Relaxed structures from a DFT study of HNMe2 adsorbed on bare C54-TiSi2(001)

They can include metastable forms and reference structures, such as a clean host or a free molecule. Learned potentials proposed many of the starting structures, and made any amorphous part.

A slab (2 C, 7 H, 1 N, 64 Si and 32 Ti atoms), relaxed in r2SCAN+rVV10 with the first 48 atoms held:
106
Lattice="12.5473 0 0 -1.763 12.492 0 0 0 27" pbc="T T F"
Si 4.962 0.254 5
Ti 2.242 0.781 5
Si 12.07 1.307 5
Si 9.447 1.816 5
Ti 6.727 2.342 5
Si 4.008 2.869 5
Si 1.384 3.377 5
Ti 11.212 3.904 5
Si 8.493 4.43 5
Si 5.869 4.939 5
Ti 3.15 5.465 5
Si 0.43 5.992 5
Si 10.354 6.5 5
Ti 7.635 7.027 5
Si 4.915 7.553 5
Si 2.292 8.062 5
Ti -0.428 8.588 5
Si 9.4 9.115 5
Si 6.776 9.623 5
Ti 4.057 10.15 5
Si 1.337 10.676 5
Si -1.286 11.184 5
Ti 8.542 11.711 5
Si 5.822 12.238 5
Ti 0 0 7.127
Si 9.828 0.527 7.127
Si 7.204 1.035 7.127
Ti 4.485 1.562 7.127
Si 1.765 2.088 7.127
Si 11.689 2.596 7.127
Ti 8.97 3.123 7.127
Si 6.25 3.65 7.127
Si 3.627 4.158 7.127
Ti 0.907 4.684 7.127
Si 10.735 5.211 7.127
Si 8.112 5.719 7.127
Ti 5.392 6.246 7.127
Si 2.673 6.773 7.127
Si 0.049 7.281 7.127
Ti 9.877 7.808 7.127
Si 7.157 8.334 7.127
Si 4.534 8.842 7.127
Ti 1.815 9.369 7.127
Si -0.905 9.896 7.127
Si 9.019 10.404 7.127
Ti 6.299 10.931 7.127
Si 3.58 11.457 7.127
Si 0.956 11.965 7.127
Ti 6.269 0 9.243
Ti 2.691 3.123 9.247
Ti -0.879 6.247 9.247
Si 9.87 11.417 9.244
Si 3.539 0.582 9.285
Si 0.905 1.067 9.262
Ti 10.763 1.563 9.346
Si 8.068 2.03 9.286
Si 5.436 2.547 9.283
Si -0.038 3.703 9.288
Si 9.869 4.194 9.259
Ti 7.182 4.682 9.341
Si 4.482 5.177 9.261
Si 1.854 5.668 9.29
Si 8.932 6.827 9.285
Si 6.302 7.312 9.265
Ti 3.603 7.807 9.346
Si 0.908 8.296 9.261
Si 10.82 8.789 9.289
Ti 8.082 9.371 9.251
Si 5.353 9.95 9.297
Si 2.723 10.431 9.258
Ti 0.026 10.931 9.349
Si 7.232 11.935 9.338
Si 11.294 0.033 11.341
Si 5.772 1.198 11.42
Ti 0.379 2.395 11.377
Si 10.264 3.109 11.385
Si 7.73 3.198 11.385
Ti 5.031 3.858 11.389
Ti 9.338 5.519 11.387
Si 6.646 6.187 11.398
Si 4.133 6.286 11.395
Ti 1.446 6.973 11.389
Si 8.53 8.159 11.45
Ti 5.767 8.633 11.392
Si 3.068 9.324 11.395
Si 0.552 9.401 11.394
Ti 10.423 10.106 11.384
Ti 2.151 11.743 11.377
Si -0.501 12.454 11.405
Ti 8.567 0.736 11.546
Si 3.12 1.945 11.471
Si 2.303 4.303 11.473
Si -0.475 5.078 11.477
Si 11.245 7.434 11.467
Si 7.696 10.516 11.493
Si 4.892 11.296 11.46
N 8.675 0.617 13.833
H 6.716 12.11 13.903
H 10.738 0.224 14.047
H 6.64 1.052 14.175
H 10.257 1.906 14.331
H 7.753 2.402 14.445
C 9.974 0.864 14.487
C 7.614 1.328 14.574
H 9.913 0.667 15.563
H 7.659 1.088 15.642

A slab (2 C, 7 H, 1 N, 64 Si and 32 Ti atoms), relaxed in r2SCAN+rVV10 with the first 48 atoms held:
106
Lattice="12.5473 0 0 -1.763 12.492 0 0 0 27" pbc="T T F"
Si 4.962 0.254 5
Ti 2.242 0.781 5
Si 12.07 1.307 5
Si 9.447 1.816 5
Ti 6.727 2.342 5
Si 4.008 2.869 5
Si 1.384 3.377 5
Ti 11.212 3.904 5
Si 8.493 4.43 5
Si 5.869 4.939 5
Ti 3.15 5.465 5
Si 0.43 5.992 5
Si 10.354 6.5 5
Ti 7.635 7.027 5
Si 4.915 7.553 5
Si 2.292 8.062 5
Ti -0.428 8.588 5
Si 9.4 9.115 5
Si 6.776 9.623 5
Ti 4.057 10.15 5
Si 1.337 10.676 5
Si -1.286 11.184 5
Ti 8.542 11.711 5
Si 5.822 12.238 5
Ti 0 0 7.127
Si 9.828 0.527 7.127
Si 7.204 1.035 7.127
Ti 4.485 1.562 7.127
Si 1.765 2.088 7.127
Si 11.689 2.596 7.127
Ti 8.97 3.123 7.127
Si 6.25 3.65 7.127
Si 3.627 4.158 7.127
Ti 0.907 4.684 7.127
Si 10.735 5.211 7.127
Si 8.112 5.719 7.127
Ti 5.392 6.246 7.127
Si 2.673 6.773 7.127
Si 0.049 7.281 7.127
Ti 9.877 7.808 7.127
Si 7.157 8.334 7.127
Si 4.534 8.842 7.127
Ti 1.815 9.369 7.127
Si -0.905 9.896 7.127
Si 9.019 10.404 7.127
Ti 6.299 10.931 7.127
Si 3.58 11.457 7.127
Si 0.956 11.965 7.127
Ti 6.279 0 9.247
Ti 2.7 3.123 9.243
Si 9.883 4.199 9.245
Ti 8.085 9.367 9.247
Si 3.534 0.576 9.282
Si 0.902 1.091 9.287
Ti 10.754 1.561 9.346
Si 8.065 2.056 9.261
Si 5.43 2.541 9.285
Si -0.026 3.68 9.339
Ti 7.18 4.684 9.35
Si 4.483 5.185 9.258
Si 1.854 5.666 9.298
Ti -0.876 6.244 9.251
Si 8.934 6.826 9.288
Si 6.299 7.319 9.261
Ti 3.603 7.808 9.346
Si 0.905 8.303 9.265
Si 10.822 8.788 9.284
Si 5.352 9.947 9.29
Si 2.724 10.439 9.261
Ti 0.024 10.934 9.343
Si 9.886 11.419 9.257
Si 7.243 11.913 9.288
Si 10.225 3.091 11.343
Si 11.246 0.009 11.379
Ti 8.587 0.727 11.377
Si 3.204 1.921 11.416
Si 7.709 3.161 11.404
Ti 5.055 3.873 11.377
Ti 9.331 5.509 11.385
Si 6.654 6.215 11.394
Si 4.138 6.291 11.394
Ti 1.439 6.983 11.393
Si 11.223 7.458 11.449
Ti 5.76 8.642 11.389
Si 3.075 9.329 11.395
Si 0.562 9.429 11.397
Ti 10.415 10.095 11.386
Ti 2.175 11.757 11.389
Si -0.528 12.417 11.39
Si 5.848 1.18 11.471
Ti 0.403 2.387 11.545
Si 2.309 4.32 11.458
Si -0.49 5.105 11.494
Si 8.509 8.18 11.466
Si 7.682 10.535 11.48
Si 4.9 11.314 11.474
N 0.279 2.51 13.83
H 0.366 3.525 13.894
H 10.73 2.673 14.029
H 2.347 2.3 14.184
H 11.394 1.061 14.341
H 1.387 0.838 14.45
C 11.558 2.131 14.482
C 1.407 1.92 14.579
H 1.329 2.155 15.646
H 11.591 2.348 15.556

A slab (2 C, 7 H, 1 N, 64 Si and 32 Ti atoms), relaxed in r2SCAN+rVV10 with the first 48 atoms held:
106
Lattice="12.5473 0 0 -1.763 12.492 0 0 0 27" pbc="T T F"
Si 4.962 0.254 5
Ti 2.242 0.781 5
Si 12.07 1.307 5
Si 9.447 1.816 5
Ti 6.727 2.342 5
Si 4.008 2.869 5
Si 1.384 3.377 5
Ti 11.212 3.904 5
Si 8.493 4.43 5
Si 5.869 4.939 5
Ti 3.15 5.465 5
Si 0.43 5.992 5
Si 10.354 6.5 5
Ti 7.635 7.027 5
Si 4.915 7.553 5
Si 2.292 8.062 5
Ti -0.428 8.588 5
Si 9.4 9.115 5
Si 6.776 9.623 5
Ti 4.057 10.15 5
Si 1.337 10.676 5
Si -1.286 11.184 5
Ti 8.542 11.711 5
Si 5.822 12.238 5
Ti 0 0 7.127
Si 9.828 0.527 7.127
Si 7.204 1.035 7.127
Ti 4.485 1.562 7.127
Si 1.765 2.088 7.127
Si 11.689 2.596 7.127
Ti 8.97 3.123 7.127
Si 6.25 3.65 7.127
Si 3.627 4.158 7.127
Ti 0.907 4.684 7.127
Si 10.735 5.211 7.127
Si 8.112 5.719 7.127
Ti 5.392 6.246 7.127
Si 2.673 6.773 7.127
Si 0.049 7.281 7.127
Ti 9.877 7.808 7.127
Si 7.157 8.334 7.127
Si 4.534 8.842 7.127
Ti 1.815 9.369 7.127
Si -0.905 9.896 7.127
Si 9.019 10.404 7.127
Ti 6.299 10.931 7.127
Si 3.58 11.457 7.127
Si 0.956 11.965 7.127
Ti 6.276 0.002 9.248
Ti 2.702 3.121 9.248
Ti -0.876 6.243 9.243
Ti 8.085 9.367 9.247
Si 9.887 11.416 9.25
Si 3.529 0.58 9.29
Si 0.901 1.093 9.291
Ti 10.751 1.562 9.341
Si 8.065 2.053 9.26
Si 5.432 2.544 9.287
Si -0.026 3.673 9.331
Si 9.892 4.184 9.264
Ti 7.183 4.685 9.349
Si 4.485 5.183 9.259
Si 1.853 5.665 9.29
Si 8.936 6.824 9.29
Si 6.3 7.319 9.261
Ti 3.603 7.808 9.349
Si 0.904 8.304 9.263
Si 10.822 8.787 9.287
Si 5.351 9.949 9.289
Si 2.723 10.442 9.262
Ti 0.024 10.933 9.337
Si 7.242 11.913 9.29
Si 11.241 0.012 11.357
Ti 8.592 0.73 11.382
Si 3.197 1.943 11.448
Si 10.231 3.072 11.393
Si 7.716 3.163 11.394
Ti 5.055 3.874 11.379
Si 2.294 4.33 11.449
Ti 9.343 5.511 11.387
Si 6.661 6.218 11.396
Si 4.145 6.291 11.395
Ti 1.443 6.983 11.385
Ti 5.757 8.642 11.387
Si 3.065 9.331 11.394
Si 0.551 9.426 11.396
Ti 10.412 10.096 11.384
Ti 2.172 11.758 11.394
Si -0.533 12.402 11.385
Si 5.845 1.178 11.471
Si -0.466 5.078 11.454
Si 11.245 7.443 11.456
Si 8.506 8.179 11.465
Si 7.677 10.533 11.48
Si 4.909 11.312 11.471
Ti 0.393 2.387 11.554
H 1.415 2.072 13.922
N 0.429 2.323 13.853
H 12.446 0.299 14.126
H 0.93 4.349 14.155
H 11.132 1.46 14.37
H 11.777 3.95 14.425
C 12.194 1.275 14.537
C 0.253 3.603 14.566
H -0.156 1.282 15.614
H 0.445 3.478 15.637

A slab (2 C, 7 H, 1 N, 64 Si and 32 Ti atoms), relaxed in rev-vdW-DF2 with the first 48 atoms held:
106
Lattice="12.6175 0 0 -1.7729 12.5619 0 0 0 27.1512" pbc="T T F"
Si 4.99 0.255 5.028
Ti 2.255 0.785 5.028
Si 12.138 1.314 5.028
Si 9.5 1.826 5.028
Ti 6.765 2.355 5.028
Si 4.03 2.885 5.028
Si 1.392 3.396 5.028
Ti 11.275 3.926 5.028
Si 8.541 4.455 5.028
Si 5.902 4.967 5.028
Ti 3.168 5.496 5.028
Si 0.432 6.026 5.028
Si 10.412 6.536 5.028
Ti 7.678 7.066 5.028
Si 4.942 7.595 5.028
Si 2.305 8.107 5.028
Ti -0.43 8.636 5.028
Si 9.453 9.166 5.028
Si 6.814 9.677 5.028
Ti 4.08 10.207 5.028
Si 1.344 10.736 5.028
Si -1.293 11.247 5.028
Ti 8.59 11.777 5.028
Si 5.855 12.306 5.028
Ti 0 0 7.167
Si 9.883 0.53 7.167
Si 7.244 1.041 7.167
Ti 4.51 1.571 7.167
Si 1.775 2.1 7.167
Si 11.755 2.611 7.167
Ti 9.02 3.141 7.167
Si 6.285 3.67 7.167
Si 3.647 4.181 7.167
Ti 0.912 4.71 7.167
Si 10.795 5.24 7.167
Si 8.157 5.751 7.167
Ti 5.422 6.281 7.167
Si 2.688 6.811 7.167
Si 0.049 7.322 7.167
Ti 9.932 7.852 7.167
Si 7.197 8.381 7.167
Si 4.559 8.892 7.167
Ti 1.825 9.421 7.167
Si -0.91 9.951 7.167
Si 9.069 10.462 7.167
Ti 6.334 10.992 7.167
Si 3.6 11.521 7.167
Si 0.961 12.032 7.167
Ti 6.304 0.002 9.299
Si 3.566 0.584 9.332
Si 0.906 1.065 9.313
Si 8.114 2.052 9.342
Si 5.459 2.571 9.329
Ti 2.705 3.142 9.299
Si -0.03 3.72 9.337
Si 9.92 4.213 9.309
Si 4.509 5.214 9.314
Si 1.857 5.705 9.339
Ti -0.884 6.282 9.3
Si 8.989 6.86 9.333
Si 6.336 7.344 9.318
Si 0.916 8.349 9.314
Si 10.875 8.841 9.338
Ti 8.13 9.421 9.302
Si 5.392 9.997 9.345
Si 2.736 10.482 9.31
Si 9.932 11.485 9.299
Ti 10.822 1.57 9.389
Ti 7.223 4.707 9.387
Ti 3.623 7.852 9.39
Ti 0.029 10.992 9.394
Si 7.265 12.002 9.39
Si 11.345 0.048 11.411
Ti 0.391 2.398 11.43
Si 10.334 3.111 11.442
Ti 5.043 3.89 11.444
Ti 9.402 5.543 11.441
Ti 1.448 7.023 11.444
Ti 5.81 8.667 11.448
Ti 10.47 10.166 11.44
Ti 2.18 11.807 11.427
Si 5.778 1.243 11.468
Si 3.141 1.947 11.536
Si 7.764 3.233 11.462
Si 2.295 4.335 11.535
Si -0.452 5.094 11.538
Si 6.691 6.194 11.462
Si 4.148 6.348 11.46
Si 11.296 7.485 11.53
Si 8.589 8.189 11.513
Si 3.096 9.36 11.461
Si 0.548 9.474 11.46
Si 4.969 11.327 11.504
Si -0.499 12.501 11.467
Ti 8.609 0.749 11.594
Si 7.729 10.561 11.563
N 8.727 0.602 13.884
H 6.953 12.134 13.931
H 10.839 0.608 14.083
H 6.635 0.63 14.223
H 10.041 2.169 14.415
C 9.963 1.08 14.545
H 7.471 2.177 14.516
C 7.544 1.087 14.633
H 9.949 0.846 15.624
H 7.633 0.845 15.706

A slab (2 C, 7 H, 1 N, 64 Si and 32 Ti atoms), relaxed in vdW-DF2 with the first 48 atoms held:
106
Lattice="12.8861 0 0 -1.8106 12.8293 0 0 0 27.729" pbc="T T F"
Si 5.096 0.261 5.135
Ti 2.303 0.802 5.135
Si 12.396 1.342 5.135
Si 9.702 1.865 5.135
Ti 6.909 2.405 5.135
Si 4.116 2.946 5.135
Si 1.421 3.468 5.135
Ti 11.515 4.009 5.135
Si 8.722 4.55 5.135
Si 6.028 5.072 5.135
Ti 3.235 5.613 5.135
Si 0.442 6.154 5.135
Si 10.634 6.676 5.135
Ti 7.841 7.217 5.135
Si 5.048 7.757 5.135
Si 2.354 8.28 5.135
Ti -0.44 8.82 5.135
Si 9.654 9.361 5.135
Si 6.959 9.883 5.135
Ti 4.166 10.424 5.135
Si 1.373 10.964 5.135
Si -1.321 11.486 5.135
Ti 8.773 12.027 5.135
Si 5.979 12.568 5.135
Ti 0 0 7.319
Si 10.093 0.541 7.319
Si 7.399 1.063 7.319
Ti 4.606 1.604 7.319
Si 1.813 2.144 7.319
Si 12.005 2.666 7.319
Ti 9.212 3.207 7.319
Si 6.419 3.749 7.319
Si 3.725 4.27 7.319
Ti 0.931 4.811 7.319
Si 11.025 5.352 7.319
Si 8.331 5.873 7.319
Ti 5.538 6.415 7.319
Si 2.745 6.956 7.319
Si 0.05 7.478 7.319
Ti 10.144 8.019 7.319
Si 7.35 8.559 7.319
Si 4.656 9.081 7.319
Ti 1.864 9.622 7.319
Si -0.929 10.163 7.319
Si 9.262 10.685 7.319
Ti 6.469 11.226 7.319
Si 3.677 11.766 7.319
Si 0.982 12.288 7.319
Si 4.684 5.294 9.438
Si 2.737 10.725 9.43
Si 10.282 11.71 9.448
Si 3.615 0.627 9.474
Si 0.932 1.004 9.539
Ti 11.062 1.597 9.511
Si 5.613 2.576 9.473
Si 0.122 3.703 9.486
Si 10.033 4.314 9.454
Si 1.762 5.897 9.492
Si 9.121 7.029 9.513
Si 6.485 7.439 9.537
Ti 3.712 8.012 9.532
Si 0.921 8.592 9.528
Si 11.166 9.005 9.512
Si 5.634 10.121 9.49
Si 7.243 12.351 9.512
Ti 4.616 12.811 9.542
Si 8.301 2.168 9.575
Ti 2.78 3.241 9.591
Ti 7.341 4.833 9.57
Ti 11.978 6.382 9.58
Ti 8.313 9.672 9.596
Ti 0.063 11.209 9.586
Si 8.865 12.274 11.282
Si 11.354 3.66 11.363
Si 3.429 5.915 11.44
Si 3.829 9.949 11.488
Ti 0.693 2.428 11.631
Ti 5.166 3.921 11.579
Ti 9.634 5.662 11.606
Ti 1.208 7.155 11.635
Ti 6.174 8.894 11.638
Ti 10.673 10.359 11.616
Ti 2.268 12.08 11.553
Si 5.861 1.414 11.687
Si 3.394 1.734 11.726
Si 8.108 3.461 11.683
Si 1.135 9.732 11.749
Si -0.795 12.644 11.72
Ti 8.578 0.858 11.822
Si 6.15 6.316 11.759
Si 11.378 7.876 11.75
Si 8.893 8.129 11.757
Si 4.786 12.069 12.342
Si -0.792 5.741 12.527
Si 2.68 3.837 12.568
Si 8.216 10.247 12.564
H 11.221 0.911 13.893
N 9.101 0.903 14.104
H 10.497 2.496 14.238
H 7.303 12.724 14.281
C 10.459 1.432 14.471
H 7.099 1.027 14.818
H 7.987 2.564 14.81
C 8.061 1.496 15.013
H 10.654 1.291 15.539
H 8.337 1.347 16.062

A slab (2 C, 7 H, 1 N, 64 Si and 32 Ti atoms), relaxed in optB88-vdW with the first 48 atoms held:
106
Lattice="12.6778 0 0 -1.7814 12.6219 0 0 0 27.2808" pbc="T T F"
Si 5.014 0.257 5.052
Ti 2.265 0.789 5.052
Si 12.195 1.321 5.052
Si 9.545 1.835 5.052
Ti 6.797 2.366 5.052
Si 4.05 2.899 5.052
Si 1.398 3.412 5.052
Ti 11.329 3.945 5.052
Si 8.581 4.476 5.052
Si 5.93 4.99 5.052
Ti 3.183 5.522 5.052
Si 0.434 6.054 5.052
Si 10.462 6.568 5.052
Ti 7.714 7.1 5.052
Si 4.966 7.632 5.052
Si 2.316 8.146 5.052
Ti -0.433 8.677 5.052
Si 9.498 9.21 5.052
Si 6.847 9.723 5.052
Ti 4.099 10.256 5.052
Si 1.351 10.787 5.052
Si -1.299 11.3 5.052
Ti 8.631 11.833 5.052
Si 5.883 12.365 5.052
Ti 0 0 7.201
Si 9.93 0.532 7.201
Si 7.279 1.046 7.201
Ti 4.532 1.578 7.201
Si 1.783 2.11 7.201
Si 11.811 2.623 7.201
Ti 9.063 3.156 7.201
Si 6.315 3.688 7.201
Si 3.665 4.201 7.201
Ti 0.916 4.733 7.201
Si 10.847 5.265 7.201
Si 8.196 5.779 7.201
Ti 5.448 6.311 7.201
Si 2.701 6.843 7.201
Si 0.049 7.357 7.201
Ti 9.98 7.889 7.201
Si 7.231 8.421 7.201
Si 4.581 8.934 7.201
Ti 1.834 9.466 7.201
Si -0.914 9.999 7.201
Si 9.113 10.512 7.201
Ti 6.364 11.045 7.201
Si 3.617 11.576 7.201
Si 0.966 12.089 7.201
Si 3.599 0.559 9.341
Si 5.484 2.594 9.336
Si 9.88 4.246 9.324
Si 4.621 5.233 9.326
Si 10.916 8.914 9.345
Ti 8.151 9.466 9.338
Si 2.757 10.498 9.347
Ti 0.03 11.047 9.316
Si 9.966 11.579 9.339
Si 0.969 0.977 9.353
Ti 10.89 1.569 9.409
Si 8.188 2.091 9.423
Si 0.123 3.637 9.361
Ti 7.256 4.736 9.427
Si 1.701 5.835 9.364
Si 9.016 6.896 9.351
Si 6.334 7.35 9.396
Ti 3.621 7.897 9.409
Si 0.862 8.488 9.357
Si 5.434 10.007 9.359
Si 7.3 12.073 9.409
Ti 4.571 12.617 9.356
Ti 2.729 3.176 9.461
Ti 11.773 6.295 9.461
Si 11.253 3.756 11.219
Si 3.243 5.718 11.217
Si 11.363 0.108 11.441
Si 5.947 1.452 11.441
Ti 2.348 11.862 11.431
Ti 0.564 2.209 11.473
Si 8.017 3.314 11.513
Ti 5.066 3.901 11.479
Ti 9.427 5.584 11.475
Si 6.488 6.162 11.516
Ti 1.266 7.269 11.489
Si 11.04 7.761 11.545
Si 8.559 8.095 11.492
Ti 5.953 8.745 11.498
Si 3.186 9.359 11.474
Si 0.529 9.873 11.549
Ti 10.418 10.24 11.454
Si 7.734 10.723 11.523
Si 5.059 11.241 11.473
Ti 8.544 0.699 11.629
Si 3.451 1.703 11.552
Si -0.446 12.235 11.554
Si 2.494 3.691 12.29
Si -0.673 5.781 12.291
N 8.801 0.675 13.889
H 10.73 1.557 13.88
H 7.418 12.355 13.992
H 9.4 2.657 14.293
C 9.789 1.643 14.432
H 5.095 12.549 14.357
H 7.063 1.689 14.524
C 7.551 0.722 14.688
H 9.971 1.461 15.502
H 7.765 0.604 15.761

The free adsorbate (2 C, 7 H and 1 N atoms), relaxed in optB88-vdW:
10
pbc="F F F"
C 1.196 0.216 -0.068
N 0.007 -0.103 0.713
C -1.215 -0.034 -0.081
H 2.091 0.089 0.549
H 1.308 -0.401 -0.983
H 1.15 1.266 -0.382
H 0.102 -1.034 1.115
H -2.071 -0.343 0.528
H -1.188 -0.66 -0.995
H -1.382 1.003 -0.396

A slab (64 Si and 32 Ti atoms), relaxed in vdW-DF2 with the first 48 atoms held:
96
Lattice="12.8861 0 0 -1.8106 12.8293 0 0 0 27.729" pbc="T T F"
Si 5.096 0.261 5.135
Ti 2.303 0.802 5.135
Si 12.396 1.342 5.135
Si 9.702 1.865 5.135
Ti 6.909 2.405 5.135
Si 4.116 2.946 5.135
Si 1.421 3.468 5.135
Ti 11.515 4.009 5.135
Si 8.722 4.55 5.135
Si 6.028 5.072 5.135
Ti 3.235 5.613 5.135
Si 0.442 6.154 5.135
Si 10.634 6.676 5.135
Ti 7.841 7.217 5.135
Si 5.048 7.757 5.135
Si 2.354 8.28 5.135
Ti -0.44 8.82 5.135
Si 9.654 9.361 5.135
Si 6.959 9.883 5.135
Ti 4.166 10.424 5.135
Si 1.373 10.964 5.135
Si -1.321 11.486 5.135
Ti 8.773 12.027 5.135
Si 5.979 12.568 5.135
Ti 0 0 7.319
Si 10.093 0.541 7.319
Si 7.399 1.063 7.319
Ti 4.606 1.604 7.319
Si 1.813 2.144 7.319
Si 12.005 2.666 7.319
Ti 9.212 3.207 7.319
Si 6.419 3.749 7.319
Si 3.725 4.27 7.319
Ti 0.931 4.811 7.319
Si 11.025 5.352 7.319
Si 8.331 5.873 7.319
Ti 5.538 6.415 7.319
Si 2.745 6.956 7.319
Si 0.05 7.478 7.319
Ti 10.144 8.019 7.319
Si 7.35 8.559 7.319
Si 4.656 9.081 7.319
Ti 1.864 9.622 7.319
Si -0.929 10.163 7.319
Si 9.262 10.685 7.319
Ti 6.469 11.226 7.319
Si 3.677 11.766 7.319
Si 0.982 12.288 7.319
Si 4.687 5.298 9.44
Si 2.714 10.737 9.441
Si 3.607 0.627 9.484
Si 0.925 1.017 9.537
Ti 11.049 1.603 9.511
Si 8.286 2.193 9.538
Si 5.603 2.578 9.484
Si 0.106 3.715 9.494
Si 10.036 4.32 9.455
Si 1.761 5.906 9.49
Si 9.127 7.031 9.507
Si 6.476 7.439 9.533
Ti 3.702 8.017 9.525
Si 0.928 8.598 9.534
Si 11.159 9.003 9.504
Si 5.641 10.13 9.49
Si 10.25 11.718 9.455
Si 7.295 12.322 9.496
Ti 2.77 3.24 9.578
Ti 7.354 4.821 9.586
Ti 11.976 6.384 9.581
Ti 8.314 9.654 9.582
Ti 0.045 11.218 9.586
Ti 4.633 12.799 9.578
Si 11.313 3.654 11.397
Si 3.46 5.968 11.435
Si 3.941 10.068 11.435
Si 8.971 12.382 11.396
Ti 8.548 0.777 11.636
Ti 0.663 2.437 11.637
Ti 5.146 3.935 11.583
Ti 9.611 5.673 11.607
Ti 1.201 7.157 11.635
Ti 6.202 8.881 11.634
Ti 10.68 10.363 11.605
Ti 2.255 12.098 11.583
Si 5.838 1.449 11.72
Si 3.366 1.753 11.722
Si 8.233 3.385 11.715
Si 6.271 6.29 11.74
Si 11.386 7.876 11.743
Si 8.913 8.161 11.747
Si 1.103 9.75 11.738
Si -0.84 12.656 11.716
Si 2.652 3.88 12.514
Si -0.801 5.739 12.518
Si 8.203 10.294 12.517
Si 4.753 12.157 12.51

A slab (64 Si and 32 Ti atoms), relaxed in optB88-vdW with the first 48 atoms held:
96
Lattice="12.6778 0 0 -1.7814 12.6219 0 0 0 27.2808" pbc="T T F"
Si 5.014 0.257 5.052
Ti 2.265 0.789 5.052
Si 12.195 1.321 5.052
Si 9.545 1.835 5.052
Ti 6.797 2.366 5.052
Si 4.05 2.899 5.052
Si 1.398 3.412 5.052
Ti 11.329 3.945 5.052
Si 8.581 4.476 5.052
Si 5.93 4.99 5.052
Ti 3.183 5.522 5.052
Si 0.434 6.054 5.052
Si 10.462 6.568 5.052
Ti 7.714 7.1 5.052
Si 4.966 7.632 5.052
Si 2.316 8.146 5.052
Ti -0.433 8.677 5.052
Si 9.498 9.21 5.052
Si 6.847 9.723 5.052
Ti 4.099 10.256 5.052
Si 1.351 10.787 5.052
Si -1.299 11.3 5.052
Ti 8.631 11.833 5.052
Si 5.883 12.365 5.052
Ti 0 0 7.201
Si 9.93 0.532 7.201
Si 7.279 1.046 7.201
Ti 4.532 1.578 7.201
Si 1.783 2.11 7.201
Si 11.811 2.623 7.201
Ti 9.063 3.156 7.201
Si 6.315 3.688 7.201
Si 3.665 4.201 7.201
Ti 0.916 4.733 7.201
Si 10.847 5.265 7.201
Si 8.196 5.779 7.201
Ti 5.448 6.311 7.201
Si 2.701 6.843 7.201
Si 0.049 7.357 7.201
Ti 9.98 7.889 7.201
Si 7.231 8.421 7.201
Si 4.581 8.934 7.201
Ti 1.834 9.466 7.201
Si -0.914 9.999 7.201
Si 9.113 10.512 7.201
Ti 6.364 11.045 7.201
Si 3.617 11.576 7.201
Si 0.966 12.089 7.201
Si 3.599 0.556 9.347
Si 5.48 2.593 9.342
Si 9.89 4.239 9.323
Si 4.622 5.23 9.323
Si 9.029 6.875 9.344
Si 10.914 8.909 9.349
Ti 0.026 11.044 9.313
Ti 6.358 0.002 9.364
Si 0.969 0.977 9.359
Ti 10.885 1.57 9.41
Si 8.177 2.123 9.398
Si 0.129 3.631 9.365
Ti 7.255 4.733 9.436
Si 1.703 5.838 9.362
Si 6.336 7.344 9.397
Ti 3.626 7.896 9.41
Si 0.864 8.491 9.358
Ti 8.153 9.465 9.362
Si 5.431 10.011 9.356
Si 2.754 10.499 9.352
Si 9.975 11.588 9.353
Si 7.3 12.077 9.355
Ti 2.733 3.174 9.46
Ti 11.778 6.294 9.459
Si 11.262 3.741 11.217
Si 3.244 5.719 11.215
Ti 10.398 10.234 11.449
Ti 2.342 11.856 11.447
Si 11.314 0.111 11.473
Ti 8.534 0.705 11.493
Si 5.948 1.456 11.471
Ti 0.563 2.191 11.493
Si 8.023 3.291 11.526
Ti 5.062 3.903 11.48
Ti 9.446 5.563 11.48
Si 6.482 6.174 11.523
Ti 1.27 7.275 11.492
Si 8.563 8.015 11.474
Ti 5.982 8.762 11.495
Si 3.196 9.356 11.472
Si 0.515 9.873 11.549
Si 7.69 10.843 11.479
Si 5.044 11.244 11.479
Si -0.454 12.218 11.549
Si 3.457 1.705 11.553
Si 11.048 7.758 11.554
Si 2.482 3.691 12.277
Si -0.65 5.772 12.269
